Relaxed structures from a DFT study of Mn on Ga's site at the threading mixed (a+c) dislocation in GaN (P63mc)

They can include metastable forms and reference structures, such as a clean host or a free molecule. Learned potentials proposed many of the starting structures, and made any amorphous part.

The defect in the dipole's cell (Ga335MnN336, charge +1, net moment 3 μB), relaxed in r2SCAN:
672
Lattice="19.2073 -19.3712 2.4399 18.9034 19.3712 -3.2153 0 0 10.3674" pbc="T T T"
N 21.711 9.217 -1.773
N 16.954 11.997 -1.845
N 23.338 11.999 -1.792
N 15.468 14.846 -1.776
N 20.172 11.986 -1.748
N 18.73 14.769 -1.642
N 21.924 14.766 -1.629
Ga 28.035 7.463 -1.518
Ga 13.676 10.163 -1.533
Ga 15.296 7.287 -1.371
Ga 26.448 10.172 -1.377
N 20.627 17.538 -1.421
N 17.443 17.571 -1.426
Ga 16.896 10.116 -1.26
Ga 15.341 12.947 -1.288
Ga 24.909 7.433 -1.207
Ga 23.299 10.164 -1.179
Ga 24.939 12.922 -1.186
Ga 26.613 4.729 -1.139
Ga 18.549 7.349 -1.135
Ga 21.757 7.391 -1.085
Ga 20.117 10.134 -1.141
Ga 18.579 12.898 -1.112
Ga 21.778 12.91 -1.083
Ga 17.162 15.699 -0.983
Ga 20.336 4.614 -0.913
Ga 23.508 4.652 -0.943
Ga 20.367 15.674 -0.927
Ga 28.599 2.109 -0.805
Ga 25.46 1.924 -0.705
Ga 19.083 18.452 -0.702
Ga 35.334 0.972 -0.622
Ga 32.189 1.263 -0.622
Ga 19.144 1.824 -0.624
Ga 22.304 1.869 -0.637
Ga 30.293 -0.494 -0.537
Ga 27.35 -0.782 -0.379
N 32.586 4.808 -0.394
Ga 24.216 -0.882 -0.334
N 7.079 4.646 -0.274
Ga 12.852 0.54 -0.124
Ga 34.17 3.785 -0.121
N 10.353 4.579 -0.105
N 8.863 7.405 -0.053
Ga 26.187 -3.629 0.005
Ga 9.883 0.844 0.034
Ga 6.732 0.916 0.043
Ga 3.568 0.922 0.056
N 10.527 10.225 0.12
N 31.242 -4.351 0.189
Ga 29.395 -3.435 0.16
N 29.538 4.832 0.245
N 12.118 7.327 0.233
Ga 16.79 -3.797 0.312
Ga 5.443 3.699 0.268
Ga 8.653 3.667 0.337
N 13.718 4.408 0.41
N 27.972 7.487 0.423
N 13.732 10.161 0.441
Ga 7.21 6.473 0.46
Ga 11.927 3.575 0.563
N 15.332 7.276 0.602
N 26.402 10.193 0.567
N 12.202 -4.766 0.719
Ga 31.187 4.163 0.662
Ga 10.427 6.414 0.65
N 24.887 7.426 0.739
N 16.921 10.117 0.706
N 15.39 12.962 0.685
Ga 15.397 -6.583 0.826
Ga 31.261 -6.265 0.755
N 26.587 4.703 0.803
N 18.568 7.329 0.829
N 20.117 10.135 0.816
N 23.277 10.172 0.77
N 18.581 12.917 0.848
N 24.894 12.953 0.763
N 10.642 -7.43 0.876
N 17.133 4.502 0.931
Ga 29.599 6.637 0.87
N 21.76 7.377 0.869
Ga 12.08 9.201 0.886
N 21.753 12.932 0.87
N 33.447 -1.652 1.025
N 20.366 4.58 1.047
N 23.524 4.625 1.008
Ga 13.674 6.285 1.029
N 17.172 15.73 0.979
N 20.338 15.708 1.029
N 28.688 2.04 1.15
Ga 28.014 9.29 1.053
Ga 13.739 11.998 1.114
N 7.549 -7.38 1.231
Ga 13.844 -4.058 1.179
Ga 15.289 9.156 1.208
Ga 12.275 -6.577 1.327
N 9.225 -4.66 1.263
Ga 33.106 -3.53 1.271
N 35.348 1.019 1.337
N 32.206 1.31 1.329
N 19.176 1.779 1.335
N 22.345 1.833 1.321
N 25.515 1.881 1.255
Ga 26.496 6.547 1.306
Ga 24.877 9.258 1.337
N 19.047 18.495 1.252
N 30.239 -0.626 1.38
N 16.017 1.636 1.354
Ga 28.184 3.863 1.389
Ga 16.957 6.394 1.412
Ga 18.518 9.194 1.414
Ga 16.955 11.969 1.373
Ga 23.344 11.997 1.442
Ga 15.541 14.787 1.444
Ga 10.69 -9.231 1.49
N 6.16 -4.602 1.495
Ga 23.37 6.483 1.516
Ga 21.72 9.226 1.457
Ga 20.168 11.975 1.479
N 11.203 -1.98 1.562
N 24.265 -0.921 1.623
N 27.415 -0.825 1.58
Ga 15.61 3.507 1.592
Ga 20.192 6.449 1.551
Ga 18.735 14.742 1.582
Ga 21.915 14.749 1.601
N 8.058 -1.844 1.684
N 14.767 -1.363 1.703
N 17.909 -1.057 1.721
N 21.092 -0.964 1.658
Ga 18.814 3.65 1.745
Ga 25.135 3.741 1.674
Ga 9.163 -6.497 1.774
Ga 10.83 -3.817 1.845
N 4.895 -1.827 1.763
Ga 35.128 -0.863 1.758
N 12.835 0.572 1.805
Ga 21.999 3.698 1.766
N 34.128 3.847 1.813
Ga 17.444 17.539 1.801
Ga 20.61 17.516 1.806
N 23.016 -3.708 1.936
Ga 32.052 -0.584 1.894
N 19.869 -3.749 2.015
N 26.191 -3.67 1.966
N 3.592 0.946 2.011
N 6.757 0.944 1.997
N 9.898 0.887 1.985
Ga 23.983 0.956 2.037
Ga 27.188 1.07 1.97
N 23.068 -14.722 2.127
Ga 7.767 -3.703 2.133
N 29.25 -3.358 2.078
Ga 17.675 0.829 2.104
Ga 20.814 0.911 2.075
Ga 30.436 1.764 2.087
Ga 33.846 1.991 2.127
N 19.897 -14.721 2.193
N 21.622 -6.486 2.185
N 24.815 -6.455 2.169
N 16.769 -3.881 2.249
N 5.468 3.724 2.225
N 21.628 -11.979 2.27
N 24.829 -11.963 2.256
N 23.269 -9.223 2.26
N 26.491 -9.186 2.325
N 28.068 -6.366 2.326
Ga 4.633 -3.687 2.257
Mn 29.034 -1.61 2.327
Ga 14.657 0.578 2.25
N 8.685 3.703 2.299
N 16.78 -14.657 2.382
N 18.473 -11.968 2.428
N 20.092 -9.246 2.356
N 18.473 -6.536 2.367
Ga 19.559 -1.882 2.435
Ga 22.724 -1.836 2.376
Ga 25.895 -1.788 2.359
Ga 12.882 -1.399 2.406
Ga 9.707 -0.999 2.385
N 7.232 6.493 2.42
Ga 19.607 -18.451 2.532
Ga 16.394 -2.033 2.53
Ga 3.348 -0.92 2.495
Ga 6.522 -0.926 2.454
N 11.961 3.6 2.522
N 31.039 3.749 2.475
N 16.938 -9.252 2.612
N 10.463 6.434 2.617
Ga 21.475 -15.682 2.727
N 15.34 -11.926 2.742
N 31.378 -6.305 2.749
Ga 21.48 -4.621 2.684
Ga 24.637 -4.581 2.659
Ga 11.565 1.701 2.717
Ga 2.044 1.849 2.738
Ga 8.386 1.821 2.729
Ga 5.213 1.854 2.716
Ga 18.336 -15.676 2.839
Ga 23.234 -7.371 2.841
N 15.339 -6.556 2.765
Ga 27.855 -4.471 2.787
N 29.542 6.543 2.809
Ga 20.061 -12.918 2.941
Ga 23.223 -12.904 2.855
Ga 21.695 -10.152 2.937
Ga 24.875 -10.12 2.914
Ga 20.086 -7.409 2.946
Ga 26.443 -7.315 2.899
Ga 18.384 -4.682 2.853
Ga 7.099 4.617 2.947
Ga 32.669 4.666 2.86
N 12.119 9.199 2.859
Ga 28.084 -10.106 3.047
N 13.787 -9.233 3.003
N 13.726 -3.775 2.997
N 13.735 6.298 3.007
N 27.968 9.249 2.993
Ga 18.551 -10.161 3.113
Ga 10.359 4.532 3.108
N 13.73 12.051 3.084
Ga 16.939 -12.883 3.172
N 12.205 -11.883 3.19
Ga 16.967 -7.436 3.229
Ga 29.679 -7.26 3.168
N 33.206 -3.533 3.242
N 26.446 6.491 3.25
Ga 8.849 7.381 3.163
N 15.313 9.165 3.179
N 12.213 -6.522 3.266
Ga 15.316 -4.717 3.323
N 28.091 3.742 3.334
N 24.851 9.236 3.284
Ga 10.488 10.19 3.329
N 16.964 11.99 3.339
Ga 15.415 -10.133 3.439
N 10.635 -9.199 3.432
N 16.981 6.377 3.377
Ga 12.079 7.294 3.443
N 18.529 9.193 3.375
N 21.713 9.215 3.41
N 20.176 11.984 3.436
N 23.34 11.998 3.392
N 15.503 14.835 3.41
N 15.541 3.52 3.528
Ga 29.676 4.762 3.507
N 20.182 6.425 3.508
N 23.338 6.448 3.466
N 18.74 14.767 3.543
Ga 13.839 -12.776 3.584
Ga 31.702 -4.62 3.599
N 25.071 3.679 3.62
Ga 13.758 4.415 3.648
N 21.928 14.765 3.555
Ga 13.839 -7.437 3.663
N 9.104 -6.457 3.717
N 35.113 -0.818 3.711
N 18.771 3.619 3.703
N 21.949 3.654 3.719
Ga 28.035 7.459 3.668
Ga 13.686 10.145 3.663
N 10.735 -3.734 3.781
N 32.083 -0.583 3.82
Ga 15.299 7.282 3.815
Ga 26.449 10.17 3.807
N 20.632 17.538 3.763
N 17.455 17.57 3.76
Ga 12.266 -10.093 3.859
N 27.098 0.969 3.928
Ga 16.901 10.111 3.926
Ga 15.356 12.937 3.902
Ga 12.35 -4.721 3.965
N 20.758 0.86 4.028
N 23.914 0.896 3.992
N 30.303 1.368 3.97
Ga 26.612 4.723 4.05
Ga 18.551 7.347 4.05
Ga 24.91 7.431 3.978
Ga 20.12 10.132 4.043
Ga 23.301 10.163 4.005
Ga 24.94 12.921 3.998
Ga 10.708 -7.407 4.121
N 7.701 -3.653 4.078
N 17.625 0.788 4.053
N 33.837 2.083 4.076
Ga 17.086 4.552 4.145
Ga 21.758 7.389 4.099
Ga 18.585 12.896 4.073
Ga 21.781 12.909 4.101
N 4.584 -3.647 4.208
Ga 33.482 -1.722 4.249
N 14.62 0.55 4.184
Ga 23.509 4.649 4.241
Ga 17.174 15.697 4.211
N 22.672 -1.89 4.33
N 25.84 -1.848 4.312
N 28.993 -1.824 4.274
N 12.827 -1.324 4.342
N 9.648 -0.947 4.345
Ga 20.337 4.612 4.271
Ga 20.371 15.674 4.259
N 19.508 -1.938 4.39
N 3.299 -0.878 4.449
N 6.464 -0.879 4.409
Ga 28.587 2.089 4.391
N 19.625 -18.421 4.488
Ga 7.576 -7.377 4.472
Ga 9.255 -4.684 4.507
N 16.392 -2.113 4.481
Ga 22.305 1.866 4.547
Ga 25.462 1.913 4.479
Ga 19.089 18.453 4.484
N 21.44 -4.663 4.636
N 24.638 -4.617 4.62
Ga 35.342 0.975 4.565
Ga 32.217 1.243 4.59
Ga 15.991 1.711 4.577
Ga 19.145 1.822 4.56
N 21.489 -15.659 4.681
Ga 6.157 -4.617 4.731
Ga 30.313 -0.527 4.653
N 11.502 1.786 4.676
N 1.996 1.89 4.692
N 5.168 1.895 4.67
N 8.346 1.87 4.685
N 18.334 -15.646 4.789
N 23.23 -12.888 4.809
N 23.218 -7.386 4.796
N 18.311 -4.741 4.798
N 27.923 -4.55 4.753
Ga 11.151 -2.067 4.795
Ga 27.363 -0.818 4.821
N 32.553 4.771 4.79
N 20.05 -12.903 4.89
N 21.681 -10.15 4.888
N 24.881 -10.118 4.872
N 20.042 -7.43 4.893
N 26.45 -7.339 4.863
Ga 8.028 -1.878 4.91
Ga 14.737 -1.282 4.941
Ga 17.886 -0.996 4.943
Ga 21.061 -0.926 4.884
Ga 24.222 -0.888 4.85
N 7.079 4.645 4.909
N 28.111 -10.107 5.013
Ga 4.871 -1.849 4.992
N 16.901 -12.869 5.114
N 18.513 -10.164 5.058
N 29.726 -7.283 5.14
Ga 12.852 0.54 5.059
Ga 34.164 3.782 5.064
N 10.354 4.578 5.079
N 8.861 7.4 5.13
Ga 18.091 -17.509 5.248
N 16.897 -7.472 5.172
Ga 19.858 -3.71 5.249
Ga 23.004 -3.677 5.166
Ga 26.206 -3.633 5.198
Ga 9.883 0.845 5.217
Ga 3.57 0.923 5.24
Ga 6.733 0.916 5.227
N 15.2 -4.81 5.26
N 10.524 10.211 5.301
Ga 19.949 -14.756 5.427
Ga 23.104 -14.749 5.356
N 15.352 -10.166 5.381
Ga 21.62 -6.462 5.417
Ga 24.797 -6.432 5.394
N 31.383 -4.422 5.433
Ga 29.5 -3.579 5.414
N 29.547 4.806 5.441
N 12.119 7.326 5.417
N 13.75 -12.863 5.525
Ga 21.657 -11.99 5.503
Ga 24.837 -11.975 5.482
Ga 23.273 -9.215 5.49
Ga 26.472 -9.19 5.547
Ga 28.02 -6.383 5.548
Ga 16.791 -3.798 5.496
Ga 5.443 3.699 5.451
Ga 8.654 3.667 5.52
Ga 16.849 -14.714 5.622
Ga 20.116 -9.239 5.592
N 13.764 -7.477 5.603
Ga 18.492 -6.51 5.608
N 13.721 4.408 5.595
Ga 7.208 6.471 5.644
N 27.975 7.478 5.606
N 13.724 10.176 5.633
Ga 18.52 -11.989 5.667
Ga 11.928 3.575 5.747
N 12.201 -10.135 5.799
Ga 10.427 6.413 5.834
N 15.331 7.281 5.787
N 26.403 10.19 5.751
Ga 16.98 -9.268 5.854
N 12.202 -4.768 5.903
Ga 31.18 4.087 5.893
N 24.889 7.424 5.923
N 16.919 10.121 5.891
N 15.376 12.963 5.867
N 24.893 12.952 5.947
Ga 15.393 -11.978 5.986
Ga 15.396 -6.584 6.01
Ga 31.286 -6.341 5.994
N 26.59 4.696 5.99
N 18.567 7.33 6.013
N 20.116 10.136 6
N 23.277 10.172 5.954
N 18.575 12.917 6.032
N 10.642 -7.432 6.06
N 17.132 4.504 6.115
Ga 29.601 6.618 6.056
N 21.76 7.377 6.053
Ga 12.08 9.202 6.071
N 21.75 12.932 6.054
Ga 13.842 -9.265 6.247
N 33.482 -1.668 6.205
N 20.365 4.581 6.231
N 23.523 4.625 6.192
Ga 13.674 6.286 6.213
Ga 28.016 9.284 6.236
N 17.136 15.724 6.17
N 20.326 15.706 6.214
N 28.646 2.016 6.332
Ga 13.703 12.043 6.298
Ga 12.27 -11.927 6.434
N 7.55 -7.381 6.415
N 9.226 -4.66 6.447
Ga 13.845 -4.059 6.363
N 25.499 1.878 6.436
Ga 15.282 9.167 6.391
N 19.038 18.493 6.437
Ga 12.275 -6.579 6.511
Ga 33.153 -3.548 6.485
N 35.353 1.026 6.524
N 32.239 1.329 6.518
N 16.015 1.637 6.538
N 19.173 1.779 6.519
N 22.338 1.834 6.504
Ga 26.498 6.542 6.489
Ga 24.878 9.256 6.521
N 30.289 -0.536 6.578
Ga 28.185 3.844 6.581
Ga 16.955 6.397 6.595
Ga 18.515 9.197 6.598
Ga 21.718 9.227 6.641
Ga 16.942 11.976 6.556
Ga 23.342 11.997 6.626
Ga 15.462 14.792 6.621
Ga 10.691 -9.233 6.675
N 6.162 -4.602 6.679
N 11.203 -1.98 6.745
Ga 20.191 6.45 6.735
Ga 23.37 6.483 6.699
Ga 20.163 11.977 6.662
N 21.085 -0.965 6.841
N 24.246 -0.923 6.805
N 27.37 -0.845 6.765
Ga 15.606 3.509 6.774
Ga 18.712 14.744 6.764
Ga 21.908 14.749 6.784
N 4.897 -1.828 6.947
N 8.059 -1.844 6.867
N 14.766 -1.363 6.887
N 17.907 -1.058 6.904
Ga 35.145 -0.857 6.945
Ga 18.812 3.651 6.929
Ga 21.997 3.699 6.949
Ga 25.132 3.738 6.856
Ga 9.164 -6.498 6.958
Ga 10.831 -3.818 7.029
N 12.835 0.572 6.989
N 34.138 3.865 6.997
Ga 17.429 17.535 6.983
Ga 20.604 17.515 6.99
N 23.028 -3.71 7.121
Ga 32.103 -0.592 7.064
N 18.044 -17.458 7.202
N 19.872 -3.75 7.199
N 26.231 -3.67 7.154
N 3.594 0.946 7.195
N 6.757 0.944 7.181
N 9.898 0.887 7.169
Ga 23.971 0.953 7.22
Ga 27.152 1.041 7.154
Ga 30.354 1.475 7.186
N 23.067 -14.722 7.31
Ga 7.768 -3.703 7.316
Ga 17.673 0.829 7.287
Ga 20.809 0.91 7.258
Ga 33.849 2.013 7.32
N 19.895 -14.721 7.376
N 24.827 -11.966 7.44
N 23.268 -9.224 7.444
N 21.621 -6.487 7.368
N 24.816 -6.458 7.351
N 16.77 -3.881 7.433
Ga 4.635 -3.687 7.442
N 29.491 -3.562 7.351
Ga 14.656 0.578 7.434
N 5.469 3.724 7.409
N 21.627 -11.979 7.454
N 20.09 -9.247 7.539
N 26.486 -9.195 7.509
N 28.057 -6.402 7.51
Ga 25.876 -1.788 7.543
Ga 29.034 -1.668 7.485
N 8.685 3.704 7.483
N 16.774 -14.66 7.565
N 18.469 -11.97 7.612
N 18.472 -6.538 7.551
Ga 19.556 -1.884 7.619
Ga 22.715 -1.838 7.559
Ga 12.881 -1.399 7.589
Ga 9.707 -0.999 7.569
Ga 6.523 -0.926 7.637
N 7.233 6.494 7.604
Ga 19.611 -18.449 7.716
Ga 16.393 -2.034 7.714
Ga 3.351 -0.92 7.679
N 11.961 3.601 7.706
N 31.064 3.771 7.707
N 16.933 -9.257 7.796
Ga 24.657 -4.583 7.84
N 10.463 6.436 7.801
Ga 21.475 -15.681 7.911
N 15.328 -11.939 7.926
N 15.338 -6.558 7.948
Ga 21.486 -4.622 7.867
Ga 11.565 1.702 7.901
Ga 2.046 1.85 7.922
Ga 8.386 1.821 7.913
Ga 5.214 1.854 7.899
Ga 18.334 -15.675 8.023
Ga 23.221 -12.905 8.039
Ga 23.234 -7.371 8.025
N 31.344 -6.303 7.952
Ga 18.385 -4.683 8.036
Ga 27.908 -4.498 7.957
Ga 32.675 4.696 8.039
N 29.541 6.555 7.991
N 12.113 9.204 8.044
Ga 20.06 -12.917 8.124
Ga 21.694 -10.153 8.12
Ga 24.872 -10.124 8.098
Ga 20.086 -7.41 8.13
Ga 26.437 -7.326 8.087
Ga 7.099 4.618 8.131
Ga 28.081 -10.112 8.231
N 13.784 -9.237 8.186
N 13.726 -3.776 8.181
N 13.733 6.301 8.191
N 27.967 9.253 8.176
Ga 18.549 -10.162 8.297
Ga 10.359 4.534 8.291
Ga 8.849 7.384 8.346
N 13.707 12.08 8.268
Ga 16.935 -12.885 8.356
N 12.199 -11.892 8.373
Ga 16.965 -7.439 8.412
Ga 29.668 -7.278 8.355
N 33.115 -3.543 8.434
N 26.445 6.496 8.433
N 15.306 9.175 8.362
N 12.213 -6.523 8.45
Ga 15.316 -4.719 8.507
N 28.094 3.753 8.519
N 24.85 9.238 8.467
Ga 10.486 10.201 8.514
Ga 15.41 -10.141 8.622
N 10.634 -9.202 8.616
Ga 31.37 -4.438 8.606
N 16.979 6.38 8.561
N 23.337 6.451 8.65
Ga 12.078 7.299 8.626
N 18.525 9.196 8.559
N 15.539 3.522 8.711
Ga 29.688 4.765 8.671
N 20.18 6.427 8.691
Ga 13.825 -12.801 8.765
Ga 13.838 -7.44 8.846
N 25.069 3.685 8.803
Ga 13.756 4.417 8.831
N 9.103 -6.458 8.901
N 35.097 -0.821 8.897
N 18.769 3.621 8.887
N 21.948 3.656 8.903
Ga 12.264 -10.1 9.044
N 10.735 -3.734 8.964
N 32.072 -0.572 8.998
Ga 12.349 -4.723 9.149
N 27.094 0.995 9.115
N 30.288 1.363 9.122
N 17.625 0.789 9.237
N 20.757 0.862 9.212
N 23.913 0.901 9.177
Ga 10.707 -7.41 9.304
N 7.7 -3.654 9.262
N 33.831 2.09 9.27
Ga 17.084 4.554 9.328
N 4.58 -3.648 9.393
N 28.949 -1.727 9.426
Ga 33.454 -1.728 9.427
N 14.619 0.551 9.367
N 22.667 -1.887 9.515
N 25.831 -1.836 9.502
N 12.827 -1.324 9.525
N 9.647 -0.947 9.529
N 19.507 -1.937 9.574
N 3.295 -0.879 9.633
N 6.462 -0.88 9.593
N 19.629 -18.42 9.672
Ga 7.576 -7.379 9.656
Ga 9.255 -4.685 9.69
N 16.391 -2.112 9.664
N 21.436 -4.662 9.818
N 24.626 -4.616 9.798
Ga 15.99 1.712 9.76
N 21.492 -15.658 9.865
Ga 6.154 -4.617 9.915
N 27.888 -4.536 9.92
N 11.502 1.786 9.86
N 1.993 1.889 9.876
N 5.167 1.894 9.854
N 8.345 1.87 9.869
N 18.339 -15.643 9.972
N 23.232 -12.888 9.993
N 23.216 -7.385 9.98
N 18.31 -4.739 9.981
Ga 11.15 -2.068 9.979
N 20.053 -12.901 10.074
N 21.681 -10.149 10.071
N 24.882 -10.117 10.056
N 20.043 -7.429 10.077
N 26.447 -7.333 10.052
Ga 8.027 -1.878 10.094
Ga 14.737 -1.281 10.125
Ga 17.885 -0.995 10.126
Ga 21.058 -0.924 10.068
N 18.515 -10.161 10.242
N 28.11 -10.105 10.197
Ga 4.868 -1.85 10.175
N 16.907 -12.862 10.297
N 29.71 -7.277 10.327
Ga 22.997 -3.675 10.347
Ga 18.095 -17.506 10.433
N 16.899 -7.468 10.354
N 15.2 -4.809 10.444
Ga 19.856 -3.709 10.432
Ga 23.105 -14.748 10.54
Ga 19.952 -14.754 10.611
N 15.356 -10.156 10.563
Ga 21.619 -6.46 10.6
Ga 24.794 -6.428 10.578
N 13.761 -12.837 10.703
Ga 21.659 -11.989 10.687
Ga 24.838 -11.974 10.666
Ga 23.273 -9.213 10.674
Ga 26.473 -9.185 10.73
Ga 28.017 -6.357 10.724
Ga 16.857 -14.706 10.806
Ga 20.118 -9.237 10.776
N 13.764 -7.474 10.786
Ga 18.494 -6.508 10.791
Ga 18.525 -11.985 10.851
N 12.202 -10.129 10.983
Ga 16.984 -9.263 11.037
Ga 15.401 -11.966 11.166
Ga 13.844 -9.262 11.43
Ga 12.272 -11.922 11.615
N 18.039 -17.459 12.387
